Relaxed structures: Pnma Sb2Se3(100) on I-42d MgSiAs2(101)

3 cells of Sb2Se3(100) on 4 of MgSiAs2(101), with [001] along [010]; the film is strained by +1.8% and +1.4% in the plane and −1.1% along its normal. The learned potential PET-MAD placed the film on the substrate, for up to three pairs of terminations. DFT then relaxed up to 6 Å on each side of the interface, with the rest of the substrate held and the rest of the film rigid, and the same atoms of each slab alone.

The interface (80 As, 40 Mg, 48 Sb, 72 Se and 40 Si atoms), relaxed in r2SCAN+rVV10:
280
Lattice="11.8016 0 0 0 12.1927 0 0 0 64" pbc="T T F"
As 1.973 11.892 6.957
As 7.874 11.892 6.957
Mg 0.703 9.879 7.797
Mg 6.604 9.879 7.797
Mg 0.472 1.369 8.232
Mg 6.373 1.369 8.232
As 1.628 3.747 8.539
As 7.529 3.747 8.539
As 4.248 9.484 8.73
As 10.149 9.484 8.73
Si 2.984 11.473 8.998
Si 8.884 11.473 8.998
As 1.258 7.453 9.493
As 7.159 7.453 9.493
Si 0.31 5.349 9.568
Si 6.211 5.349 9.568
As 4.251 1.155 9.758
As 10.152 1.155 9.758
Si 3 3.054 10.352
Si 8.901 3.054 10.352
Si 5.794 9.175 10.476
Si 11.695 9.175 10.476
As 1.496 10.916 10.834
As 7.397 10.916 10.834
As 4.375 4.934 10.867
As 10.276 4.934 10.867
Mg 2.864 6.967 11.571
Mg 8.765 6.967 11.571
Mg 0.037 0.71 11.717
Mg 5.937 0.71 11.717
As 1.713 2.647 12.309
As 7.613 2.647 12.309
As 4.6 8.711 12.406
As 10.501 8.711 12.406
Mg 0 4.532 12.982
Mg 5.901 4.532 12.982
Mg 2.95 10.628 12.982
Mg 8.851 10.628 12.982
As 4.426 0.419 13.813
As 10.326 0.419 13.813
As 1.475 6.516 13.813
As 7.376 6.516 13.813
Si 2.95 2.197 14.273
Si 8.851 2.197 14.273
Si 0 8.294 14.273
Si 5.901 8.294 14.273
As 4.213 4.079 14.918
As 10.114 4.079 14.918
As 1.262 10.175 14.918
As 7.163 10.175 14.918
Si 2.95 5.96 15.564
Si 8.851 5.96 15.564
Si 0 12.056 15.564
Si 5.901 12.056 15.564
As 1.475 1.641 16.023
As 7.376 1.641 16.023
As 4.426 7.738 16.023
As 10.326 7.738 16.023
Mg 0 3.625 16.855
Mg 5.901 3.625 16.855
Mg 2.95 9.722 16.855
Mg 8.851 9.722 16.855
As 1.688 5.507 17.5
As 7.589 5.507 17.5
As 4.638 11.603 17.5
As 10.539 11.603 17.5
Mg 2.95 1.291 18.145
Mg 8.851 1.291 18.145
Mg 0 7.388 18.145
Mg 5.901 7.388 18.145
As 4.426 3.275 18.977
As 10.326 3.275 18.977
As 1.475 9.372 18.977
As 7.376 9.372 18.977
Si 2.95 5.053 19.436
Si 8.851 5.053 19.436
Si 0 11.15 19.436
Si 5.901 11.15 19.436
As 1.262 0.838 20.082
As 7.163 0.838 20.082
As 4.213 6.934 20.082
As 10.114 6.934 20.082
Si 0 2.719 20.727
Si 5.901 2.719 20.727
Si 2.95 8.815 20.727
Si 8.851 8.815 20.727
As 1.475 4.497 21.187
As 7.376 4.497 21.187
As 4.426 10.594 21.187
As 10.326 10.594 21.187
Mg 2.95 0.385 22.018
Mg 8.851 0.385 22.018
Mg 0 6.481 22.018
Mg 5.901 6.481 22.018
As 4.638 2.266 22.664
As 10.539 2.266 22.664
As 1.688 8.362 22.664
As 7.589 8.362 22.664
Mg 2.95 4.147 23.309
Mg 8.851 4.147 23.309
Mg 0 10.243 23.309
Mg 5.901 10.243 23.309
As 1.475 0.035 24.141
As 7.376 0.035 24.141
As 4.426 6.131 24.141
As 10.326 6.131 24.141
Si 0 1.813 24.6
Si 5.901 1.813 24.6
Si 2.95 7.909 24.6
Si 8.851 7.909 24.6
As 1.262 3.694 25.246
As 7.163 3.694 25.246
As 4.213 9.79 25.246
As 10.114 9.79 25.246
Si 0 5.575 25.891
Si 5.901 5.575 25.891
Si 2.95 11.671 25.891
Si 8.851 11.671 25.891
As 4.426 1.257 26.35
As 10.326 1.257 26.35
As 1.475 7.353 26.35
As 7.376 7.353 26.35
Mg 2.95 3.241 27.182
Mg 8.851 3.241 27.182
Mg 0 9.337 27.182
Mg 5.901 9.337 27.182
As 1.661 11.243 27.769
As 7.595 11.235 27.796
As 4.665 5.123 27.851
As 10.527 5.151 27.852
Mg 2.926 6.968 28.494
Mg 8.849 7.053 28.487
Mg 11.671 0.734 28.599
Mg 5.84 0.796 28.566
As 1.265 2.848 29.239
As 4.371 9 29.196
As 7.287 2.857 29.333
As 10.365 9.017 29.336
Si 2.878 10.786 29.7
Si 8.839 10.801 29.723
Si 5.899 4.734 29.818
Si 11.775 4.768 29.827
Si 3.145 2.424 30.431
As 1.3 6.594 30.497
As 7.216 6.572 30.511
As 4.184 0.375 30.6
Si 9.119 2.447 30.623
As 10.117 0.362 30.748
Si 5.948 8.535 30.892
Si 0.061 8.542 31.158
As 1.359 10.516 31.427
As 7.169 10.501 31.354
As 4.431 3.985 31.501
As 10.477 4.01 31.676
Mg 9.312 6.354 32.113
Mg 2.975 6.004 32.443
As 4.4 8.322 32.605
Mg 9.344 10.006 32.661
Mg 3.616 10.835 32.906
As 10.889 8.101 33.237
Se 5.98 4.167 34.226
Se 5.51 12.056 34.407
Se 5.639 8.063 34.652
Se 2.275 5.914 34.908
Sb 7.24 10.223 35.007
Se 2.511 1.984 35.081
Sb 7.502 2.159 35.108
Sb 7.616 6.023 35.098
Se 2.221 10.262 35.099
Se 9.446 4.012 36.046
Se 9.581 12.19 36.12
Sb 3.52 4.078 36.188
Se 9.588 8.164 36.284
Sb 3.512 11.813 36.792
Sb 0.185 2.044 36.919
Sb 11.721 6.147 37.005
Sb 3.427 8.805 36.984
Sb 11.383 10.203 37.087
Se 6.539 2.026 37.455
Se 6.644 6.156 37.476
Se 6.651 10.144 37.535
Se 1.444 4.094 38.131
Se 1.273 0.036 38.294
Se 1.201 8.157 38.303
Sb 8.464 0.114 38.492
Sb 8.485 4.038 38.527
Sb 8.332 8.118 38.562
Se 10.342 2.098 39.179
Se 10.308 5.997 39.241
Se 10.218 10.245 39.378
Se 4.328 0.018 40.182
Se 4.328 4.082 40.182
Se 4.328 8.146 40.182
Sb 2.529 2.022 40.955
Sb 2.529 6.086 40.955
Sb 2.529 10.151 40.955
Se 7.293 2.043 41.169
Se 7.293 6.107 41.169
Se 7.293 10.171 41.169
Se 0.603 0.018 42.013
Se 0.603 4.082 42.013
Se 0.603 8.147 42.013
Sb 5.934 0.012 42.304
Sb 5.934 4.076 42.304
Sb 5.934 8.141 42.304
Sb 10.017 2.036 43.035
Sb 10.017 6.101 43.035
Sb 10.017 10.165 43.035
Se 3.578 2.033 43.328
Se 3.578 6.097 43.328
Se 3.578 10.161 43.328
Se 8.675 0.007 44.176
Se 8.675 4.071 44.176
Se 8.675 8.136 44.176
Sb 1.639 0.022 44.393
Sb 1.639 4.086 44.393
Sb 1.639 8.15 44.393
Se 11.642 2.029 45.153
Se 11.642 6.093 45.153
Se 11.642 10.158 45.153
Se 5.746 4.059 46.113
Se 5.746 8.123 46.113
Se 5.746 12.187 46.113
Sb 7.543 2.053 46.886
Sb 7.543 6.117 46.886
Sb 7.543 10.181 46.886
Se 2.774 2.036 47.099
Se 2.774 6.1 47.099
Se 2.774 10.164 47.099
Se 9.478 0.006 47.943
Se 9.478 4.07 47.943
Se 9.478 8.135 47.943
Sb 4.13 4.061 48.23
Sb 4.13 8.125 48.23
Sb 4.13 12.19 48.23
Sb 0.047 2.047 48.966
Sb 0.047 6.111 48.966
Sb 0.047 10.175 48.966
Se 6.5 2.049 49.262
Se 6.5 6.114 49.262
Se 6.5 10.178 49.262
Se 1.397 0.015 50.103
Se 1.397 4.08 50.103
Se 1.397 8.144 50.103
Sb 8.436 0 50.318
Sb 8.436 4.064 50.318
Sb 8.436 8.128 50.318
Se 10.234 2.048 51.089
Se 10.234 6.113 51.089
Se 10.234 10.177 51.089
Se 4.328 0.018 52.047
Se 4.328 4.082 52.047
Se 4.328 8.146 52.047
Sb 2.51 2.05 52.843
Sb 2.51 6.114 52.843
Sb 2.51 10.179 52.843
Se 7.301 2.051 53.098
Se 7.301 6.115 53.098
Se 7.301 10.179 53.098
Se 0.602 0.019 53.86
Se 0.602 4.083 53.86
Se 0.602 8.147 53.86
Sb 5.864 0.016 54.185
Sb 5.864 4.081 54.185
Sb 5.864 8.145 54.185
Sb 9.804 2.051 55.034
Sb 9.804 6.115 55.034
Sb 9.804 10.18 55.034
Se 3.623 2.057 55.175
Se 3.623 6.121 55.175
Se 3.623 10.185 55.175
Sb 1.535 0.015 56.247
Sb 1.535 4.08 56.247
Sb 1.535 8.144 56.247
Se 8.594 0.022 56.263
Se 8.594 4.087 56.263
Se 8.594 8.151 56.263
Se 11.635 2.051 57.066
Se 11.635 6.115 57.066
Se 11.635 10.179 57.066

The strained slab of Pnma Sb2Se3(100) alone (48 Sb and 72 Se atoms), relaxed in r2SCAN+rVV10:
120
Lattice="11.8016 0 0 0 12.1927 0 0 0 35.84" pbc="T T F"
Se 5.829 0.016 6.535
Se 5.828 4.081 6.534
Se 5.828 8.144 6.534
Se 2.811 2.048 7.325
Sb 7.533 2.05 7.343
Se 2.811 6.115 7.325
Sb 7.532 6.113 7.341
Se 2.809 10.179 7.325
Sb 7.532 10.178 7.343
Se 9.593 0.016 8.402
Se 9.595 4.08 8.404
Se 9.596 8.144 8.403
Sb 4.003 0.017 8.57
Sb 4.002 4.082 8.569
Sb 4.003 8.148 8.569
Sb 0.065 2.045 9.384
Sb 0.064 6.11 9.384
Sb 0.064 10.174 9.383
Se 6.612 2.048 9.733
Se 6.612 6.111 9.732
Se 6.613 10.174 9.734
Se 1.498 0.014 10.456
Se 1.497 4.078 10.456
Se 1.497 8.144 10.456
Sb 8.521 0.022 10.75
Sb 8.521 4.086 10.752
Sb 8.521 8.15 10.75
Se 10.357 2.047 11.539
Se 10.358 6.111 11.54
Se 10.357 10.177 11.538
Se 4.407 4.056 12.451
Se 4.407 8.121 12.451
Se 4.407 12.185 12.451
Sb 2.608 1.997 13.224
Sb 2.608 6.061 13.224
Sb 2.608 10.125 13.224
Se 7.373 2.018 13.438
Se 7.373 6.082 13.438
Se 7.373 10.146 13.438
Se 0.683 4.057 14.281
Se 0.683 8.121 14.281
Se 0.683 12.185 14.281
Sb 6.014 4.051 14.573
Sb 6.014 8.115 14.573
Sb 6.014 12.18 14.573
Sb 10.097 2.011 15.303
Sb 10.097 6.075 15.303
Sb 10.097 10.139 15.303
Se 3.657 2.007 15.597
Se 3.657 6.072 15.597
Se 3.657 10.136 15.597
Se 8.754 4.046 16.444
Se 8.754 8.11 16.444
Se 8.754 12.174 16.444
Sb 1.719 4.061 16.662
Sb 1.719 8.125 16.662
Sb 1.719 12.189 16.662
Se 11.721 2.004 17.422
Se 11.721 6.068 17.422
Se 11.721 10.132 17.422
Se 5.825 4.033 18.382
Se 5.825 8.097 18.382
Se 5.825 12.162 18.382
Sb 7.623 2.027 19.155
Sb 7.623 6.091 19.155
Sb 7.623 10.156 19.155
Se 2.854 2.01 19.367
Se 2.854 6.075 19.367
Se 2.854 10.139 19.367
Se 9.558 4.045 20.212
Se 9.558 8.109 20.212
Se 9.558 12.173 20.212
Sb 4.209 4.036 20.498
Sb 4.209 8.1 20.498
Sb 4.209 12.164 20.498
Sb 0.126 2.021 21.235
Sb 0.126 6.086 21.235
Sb 0.126 10.15 21.235
Se 6.58 2.024 21.531
Se 6.58 6.088 21.531
Se 6.58 10.152 21.531
Se 1.476 4.054 22.372
Se 1.476 8.119 22.372
Se 1.476 12.183 22.372
Sb 8.515 4.039 22.587
Sb 8.515 8.103 22.587
Sb 8.515 12.167 22.587
Se 10.313 2.023 23.358
Se 10.313 6.087 23.358
Se 10.313 10.152 23.358
Se 4.407 4.056 24.316
Se 4.407 8.121 24.316
Se 4.407 12.185 24.316
Sb 2.59 2.025 25.112
Sb 2.59 6.089 25.112
Sb 2.59 10.153 25.112
Se 7.381 2.025 25.366
Se 7.381 6.089 25.366
Se 7.381 10.154 25.366
Se 0.681 4.058 26.129
Se 0.681 8.122 26.129
Se 0.681 12.186 26.129
Sb 5.944 4.055 26.453
Sb 5.944 8.119 26.453
Sb 5.944 12.184 26.453
Sb 9.884 2.026 27.303
Sb 9.884 6.09 27.303
Sb 9.884 10.154 27.303
Se 3.702 2.032 27.444
Se 3.702 6.096 27.444
Se 3.702 10.16 27.444
Sb 1.615 4.054 28.516
Se 8.674 4.061 28.531
Sb 1.615 8.118 28.516
Se 8.674 8.125 28.531
Sb 1.615 12.183 28.516
Se 8.674 12.19 28.531
Se 11.714 2.025 29.335
Se 11.714 6.089 29.335
Se 11.714 10.154 29.335

The interface (80 As, 40 Mg, 48 Sb, 72 Se and 40 Si atoms), relaxed in r2SCAN+rVV10:
280
Lattice="11.8016 0 0 0 12.1927 0 0 0 64" pbc="T T F"
As 3.879 5.137 7.143
As 9.779 5.137 7.143
Mg 3.267 7.622 7.961
Mg 9.168 7.622 7.961
As 4.473 9.982 8.139
As 10.374 9.982 8.139
Mg 0.896 1.239 8.229
Mg 6.797 1.239 8.229
As 1.822 3.892 8.268
As 7.723 3.892 8.268
Si 2.836 11.668 8.731
Si 8.737 11.668 8.731
Si 5.691 5.374 8.792
Si 11.592 5.374 8.792
As 1.031 7.398 9.276
As 6.932 7.398 9.276
As 4.349 1.261 9.453
As 10.25 1.261 9.453
Si 5.776 9.337 10.038
Si 11.677 9.337 10.038
Si 3.106 3.167 10.183
Si 9.007 3.167 10.183
As 1.506 10.967 10.614
As 7.407 10.967 10.614
As 4.457 4.982 10.738
As 10.358 4.982 10.738
Mg 2.785 6.966 11.349
Mg 8.686 6.966 11.349
Mg 0.028 0.725 11.493
Mg 5.929 0.725 11.493
As 1.72 2.644 12.042
As 7.621 2.644 12.042
As 4.617 8.751 12.05
As 10.518 8.751 12.05
Mg 0 4.532 12.733
Mg 5.901 4.532 12.733
Mg 2.95 10.628 12.733
Mg 8.851 10.628 12.733
As 4.426 0.419 13.565
As 10.326 0.419 13.565
As 1.475 6.516 13.565
As 7.376 6.516 13.565
Si 2.95 2.197 14.024
Si 8.851 2.197 14.024
Si 0 8.294 14.024
Si 5.901 8.294 14.024
As 4.213 4.079 14.67
As 10.114 4.079 14.67
As 1.262 10.175 14.67
As 7.163 10.175 14.67
Si 2.95 5.96 15.315
Si 8.851 5.96 15.315
Si 0 12.056 15.315
Si 5.901 12.056 15.315
As 1.475 1.641 15.774
As 7.376 1.641 15.774
As 4.426 7.738 15.774
As 10.326 7.738 15.774
Mg 0 3.625 16.606
Mg 5.901 3.625 16.606
Mg 2.95 9.722 16.606
Mg 8.851 9.722 16.606
As 1.688 5.507 17.252
As 7.589 5.507 17.252
As 4.638 11.603 17.252
As 10.539 11.603 17.252
Mg 2.95 1.291 17.897
Mg 8.851 1.291 17.897
Mg 0 7.388 17.897
Mg 5.901 7.388 17.897
As 4.426 3.275 18.729
As 10.326 3.275 18.729
As 1.475 9.372 18.729
As 7.376 9.372 18.729
Si 2.95 5.053 19.188
Si 8.851 5.053 19.188
Si 0 11.15 19.188
Si 5.901 11.15 19.188
As 1.262 0.838 19.834
As 7.163 0.838 19.834
As 4.213 6.934 19.834
As 10.114 6.934 19.834
Si 0 2.719 20.479
Si 5.901 2.719 20.479
Si 2.95 8.815 20.479
Si 8.851 8.815 20.479
As 1.475 4.497 20.938
As 7.376 4.497 20.938
As 4.426 10.594 20.938
As 10.326 10.594 20.938
Mg 2.95 0.385 21.77
Mg 8.851 0.385 21.77
Mg 0 6.481 21.77
Mg 5.901 6.481 21.77
As 4.638 2.266 22.415
As 10.539 2.266 22.415
As 1.688 8.362 22.415
As 7.589 8.362 22.415
Mg 2.95 4.147 23.061
Mg 8.851 4.147 23.061
Mg 0 10.243 23.061
Mg 5.901 10.243 23.061
As 1.475 0.035 23.892
As 7.376 0.035 23.892
As 4.426 6.131 23.892
As 10.326 6.131 23.892
Si 0 1.813 24.352
Si 5.901 1.813 24.352
Si 2.95 7.909 24.352
Si 8.851 7.909 24.352
As 1.262 3.694 24.997
As 7.163 3.694 24.997
As 4.213 9.79 24.997
As 10.114 9.79 24.997
Si 0 5.575 25.643
Si 5.901 5.575 25.643
Si 2.95 11.671 25.643
Si 8.851 11.671 25.643
As 4.426 1.257 26.102
As 10.326 1.257 26.102
As 1.475 7.353 26.102
As 7.376 7.353 26.102
Mg 2.95 3.241 26.934
Mg 8.851 3.241 26.934
Mg 0 9.337 26.934
Mg 5.901 9.337 26.934
As 10.518 5.158 27.542
As 4.625 5.143 27.595
As 1.71 11.196 27.603
As 7.585 11.211 27.594
Mg 0.035 0.915 28.164
Mg 5.861 0.889 28.233
Mg 8.757 6.971 28.273
Mg 2.998 7.061 28.286
As 1.502 2.882 29.017
As 7.297 2.939 28.981
As 10.32 8.948 29.035
As 4.561 9.004 29.131
Si 0.014 4.681 29.413
Si 2.952 10.643 29.544
Si 8.92 10.782 29.495
Si 5.842 4.709 29.587
As 10.09 0.517 30.076
As 4.196 0.364 30.218
As 7.045 6.633 30.238
As 1.277 6.511 30.261
Si 3.073 2.37 30.744
Si 8.817 2.421 30.693
Si 0.045 8.479 30.742
As 10.461 4.026 31.181
Si 5.616 8.363 31.219
As 7.401 10.191 31.274
As 4.528 4.048 31.43
As 1.651 10.067 31.434
Mg 0.279 0.061 31.654
Mg 6.22 0.308 31.808
Mg 8.973 5.991 31.754
Mg 2.177 4.994 32.214
As 1.369 2.35 32.38
As 7.42 2.458 32.587
Se 10.64 7.814 32.713
Sb 8.778 9.545 33.49
Se 10.553 11.522 33.681
Se 10.702 3.254 34.215
Se 2.223 1.539 34.589
Sb 8.809 1.465 34.609
Se 1.953 5.29 34.917
Se 1.76 9.199 34.882
Sb 8.798 5.295 35.14
Se 6.925 11.377 35.812
Sb 0.171 11.012 35.949
Se 7.208 3.359 36.022
Se 7.028 7.303 35.951
Sb 0.797 3.119 36.08
Sb 1.076 7.276 36.459
Sb 4.947 9.697 36.8
Se 10.203 9.428 36.911
Sb 4.845 1.355 36.978
Sb 4.764 5.321 36.966
Se 10.07 5.392 37.31
Se 10.152 1.161 37.478
Se 3.368 11.579 37.86
Se 3.271 7.286 37.977
Sb 8.465 11.319 38.002
Se 3.405 3.3 38.102
Sb 8.45 3.016 38.404
Sb 7.9 7.281 38.393
Se 6.482 1.243 39.021
Se 6.19 9.357 39.027
Se 6.238 5.361 39.131
Se 0.423 3.467 40.045
Se 0.423 7.531 40.045
Se 0.423 11.595 40.045
Sb 2.221 1.462 40.818
Sb 2.221 5.526 40.818
Sb 2.221 9.591 40.818
Se 9.259 1.441 41.032
Se 9.259 5.506 41.032
Se 9.259 9.57 41.032
Se 4.147 3.466 41.876
Se 4.147 7.53 41.876
Se 4.147 11.595 41.876
Sb 10.618 3.472 42.167
Sb 10.618 7.536 42.167
Sb 10.618 11.601 42.167
Sb 6.535 1.448 42.898
Sb 6.535 5.512 42.898
Sb 6.535 9.576 42.898
Se 1.173 1.452 43.191
Se 1.173 5.516 43.191
Se 1.173 9.58 43.191
Se 7.877 3.477 44.038
Se 7.877 7.542 44.038
Se 7.877 11.606 44.038
Sb 3.111 3.463 44.256
Sb 3.111 7.527 44.256
Sb 3.111 11.591 44.256
Se 4.91 1.455 45.016
Se 4.91 5.519 45.016
Se 4.91 9.584 45.016
Se 10.806 3.49 45.976
Se 10.806 7.554 45.976
Se 10.806 11.618 45.976
Sb 9.008 1.432 46.749
Sb 9.008 5.496 46.749
Sb 9.008 9.56 46.749
Se 1.976 1.448 46.962
Se 1.976 5.513 46.962
Se 1.976 9.577 46.962
Se 7.074 3.478 47.806
Se 7.074 7.542 47.806
Se 7.074 11.607 47.806
Sb 0.621 3.487 48.093
Sb 0.621 7.552 48.093
Sb 0.621 11.616 48.093
Sb 4.703 1.438 48.829
Sb 4.703 5.502 48.829
Sb 4.703 9.566 48.829
Se 10.052 1.435 49.125
Se 10.052 5.499 49.125
Se 10.052 9.564 49.125
Se 3.354 3.469 49.966
Se 3.354 7.533 49.966
Se 3.354 11.597 49.966
Sb 8.116 3.485 50.181
Sb 8.116 7.549 50.181
Sb 8.116 11.613 50.181
Se 6.318 1.436 50.952
Se 6.318 5.5 50.952
Se 6.318 9.564 50.952
Se 0.423 3.467 51.91
Se 0.423 7.531 51.91
Se 0.423 11.595 51.91
Sb 2.24 1.434 52.706
Sb 2.24 5.498 52.706
Sb 2.24 9.562 52.706
Se 9.251 1.434 52.961
Se 9.251 5.498 52.961
Se 9.251 9.562 52.961
Se 4.149 3.465 53.723
Se 4.149 7.53 53.723
Se 4.149 11.594 53.723
Sb 10.688 3.468 54.048
Sb 10.688 7.532 54.048
Sb 10.688 11.596 54.048
Sb 6.748 1.433 54.897
Sb 6.748 5.497 54.897
Sb 6.748 9.562 54.897
Se 1.128 1.427 55.038
Se 1.128 5.492 55.038
Se 1.128 9.556 55.038
Sb 3.215 3.469 56.11
Se 7.958 3.462 56.126
Sb 3.215 7.533 56.11
Se 7.958 7.526 56.126
Sb 3.215 11.598 56.11
Se 7.958 11.591 56.126
Se 4.917 1.434 56.929
Se 4.917 5.498 56.929
Se 4.917 9.562 56.929
